Relaxed structures: P212121 BaSiO3(001) on P-31m PbSb2O6(11-20)

2 cells of BaSiO3(001) on 1 of PbSb2O6(11-20), with [010] along [0001]; the film is strained by +0.7% and −4.1% in the plane and +1.8% along its normal. The learned potential PET-MAD placed the film on the substrate, for up to three pairs of terminations. DFT then relaxed up to 6 Å on each side of the interface, with the rest of the substrate held and the rest of the film rigid, and the same atoms of each slab alone.

The interface (12 Ba, 78 O, 7 Pb, 14 Sb and 12 Si atoms), relaxed in r2SCAN+rVV10:
123
Lattice="5.35 0 0 0 9.2028 0 0 0 50.4" pbc="T T F"
O 1.785 1.717 7.148
O 1.784 7.479 7.15
O 1.298 4.598 7.698
Pb 0.466 9.198 7.979
Sb 2.427 3.071 8.265
Sb 2.428 6.126 8.265
O 3.711 4.598 8.476
O 3.759 1.905 9.243
O 3.759 7.292 9.243
O 1.495 2.875 9.99
O 1.492 6.325 9.989
O 1.617 9.201 10.147
Sb 2.703 1.546 10.881
Pb 5.281 4.601 10.856
Sb 2.702 7.654 10.879
O 3.78 9.201 11.517
O 3.801 2.847 11.922
O 3.798 6.353 11.922
O 1.569 1.746 12.538
O 1.569 7.457 12.538
O 1.569 4.601 12.905
Pb 0 0 13.546
Sb 2.675 3.068 13.546
Sb 2.675 6.135 13.546
O 3.781 4.601 14.187
O 3.781 1.746 14.554
O 3.781 7.457 14.554
O 1.569 2.856 15.195
O 1.569 6.347 15.195
O 1.569 0 15.562
Sb 2.675 1.534 16.203
Pb 0 4.601 16.203
Sb 2.675 7.669 16.203
O 3.781 0 16.843
O 3.781 2.856 17.211
O 3.781 6.347 17.211
O 1.569 1.746 17.851
O 1.569 7.457 17.851
O 1.569 4.601 18.218
Pb 0 0 18.859
Sb 2.675 3.068 18.859
Sb 2.675 6.135 18.859
O 3.781 4.601 19.5
O 3.724 1.696 19.838
O 3.729 7.498 19.847
O 1.527 2.83 20.487
O 1.543 6.357 20.504
O 1.492 9.191 21.075
Sb 2.664 1.587 21.52
Sb 2.676 7.605 21.537
Pb 0.12 4.6 21.723
O 3.787 0.002 22.018
O 3.833 2.948 22.375
O 3.872 6.283 22.417
O 1.752 1.871 23.263
O 1.766 7.322 23.286
Pb 0.058 9.198 23.53
O 1.84 4.607 24.068
Sb 3.076 2.989 24.276
Sb 3.082 6.206 24.311
O 4.229 4.594 24.698
O 4.315 1.651 24.81
O 4.279 7.564 24.895
O 2.196 2.613 26.136
O 2.212 6.513 26.222
Ba 0.352 4.651 26.717
Ba 0.027 0.037 26.761
O 4.545 2.298 27.629
Si 2.999 2.645 27.554
Si 2.97 7.059 27.561
O 4.537 6.833 27.688
O 2.666 8.688 27.788
O 2.84 4.203 28.057
O 2.216 1.816 28.745
O 2.252 6.471 28.947
Si 2.209 0.221 29.243
Si 2.295 4.881 29.466
O 0.669 9.132 29.523
O 0.787 4.499 29.777
Ba 4.907 2.3 30.313
Ba 4.936 6.906 30.326
O 3.209 9.201 30.468
O 3.336 4.668 30.656
O 0.727 2.223 32.685
O 0.727 6.824 32.685
Ba 2.374 4.449 33.034
Ba 2.374 9.05 33.034
O 3.546 2.205 33.68
O 3.546 6.806 33.68
Si 5.095 1.911 33.903
Si 5.095 6.513 33.903
O 5.171 0.29 34.29
O 5.171 4.891 34.29
O 0.244 2.593 35.343
O 0.244 7.194 35.343
Si 0.317 4.216 35.733
Si 0.317 8.818 35.733
O 1.856 4.56 35.961
O 1.856 9.161 35.961
Ba 3.037 2.173 36.614
Ba 3.037 6.774 36.614
O 4.679 4.478 36.956
O 4.679 9.079 36.956
O 2.037 2.26 39.014
O 2.037 6.861 39.014
Ba 0.354 0.036 39.377
Ba 0.354 4.637 39.377
O 4.547 2.268 40.118
O 4.547 6.87 40.118
Si 2.981 2.576 40.259
Si 2.981 7.178 40.259
O 2.873 4.203 40.599
O 2.873 8.804 40.599
O 2.459 1.899 41.69
O 2.459 6.501 41.69
Si 2.419 0.261 42.084
Si 2.419 4.862 42.084
O 0.866 4.553 42.285
O 0.866 9.154 42.285
Ba 5.007 2.334 42.9
Ba 5.007 6.935 42.9
O 3.477 4.572 43.22
O 3.477 9.173 43.22

The strained slab of P212121 BaSiO3(001) alone (12 Ba, 36 O and 12 Si atoms), relaxed in r2SCAN+rVV10:
60
Lattice="5.35 0 0 0 9.2028 0 0 0 30.24" pbc="T T F"
O 1.909 2.27 6.711
O 1.91 6.87 6.71
Ba 0.357 0.031 7.053
Ba 0.358 4.632 7.053
O 4.513 2.253 7.671
O 4.514 6.854 7.673
Si 2.957 2.56 7.859
Si 2.957 7.161 7.859
O 2.909 4.2 8.248
O 2.908 8.802 8.248
O 2.497 1.903 9.34
O 2.496 6.504 9.34
Si 2.383 0.275 9.679
Si 2.384 4.876 9.679
O 0.816 4.571 9.812
O 0.816 9.173 9.811
Ba 5.008 2.338 10.562
Ba 5.008 6.939 10.562
O 3.33 4.557 10.923
O 3.329 9.157 10.923
O 0.69 2.228 12.984
O 0.69 6.83 12.984
Ba 2.338 4.454 13.333
Ba 2.338 9.056 13.333
O 3.509 2.21 13.979
O 3.509 6.812 13.979
Si 5.059 1.917 14.202
Si 5.059 6.519 14.202
O 5.135 0.296 14.59
O 5.135 4.897 14.59
O 0.208 2.598 15.642
O 0.208 7.2 15.642
Si 0.281 4.222 16.033
Si 0.281 8.824 16.033
O 1.819 4.566 16.26
O 1.819 9.167 16.26
Ba 3.001 2.179 16.913
Ba 3.001 6.78 16.913
O 4.643 4.484 17.256
O 4.643 9.085 17.256
O 2 2.265 19.313
O 2 6.867 19.313
Ba 0.318 0.042 19.677
Ba 0.318 4.643 19.677
O 4.51 2.274 20.417
O 4.51 6.875 20.417
Si 2.944 2.582 20.558
Si 2.944 7.183 20.558
O 2.837 4.208 20.898
O 2.837 8.81 20.898
O 2.422 1.905 21.989
O 2.422 6.507 21.989
Si 2.382 0.267 22.383
Si 2.382 4.868 22.383
O 0.83 4.559 22.585
O 0.83 9.16 22.585
Ba 4.971 2.34 23.2
Ba 4.971 6.941 23.2
O 3.441 4.578 23.52
O 3.441 9.179 23.52
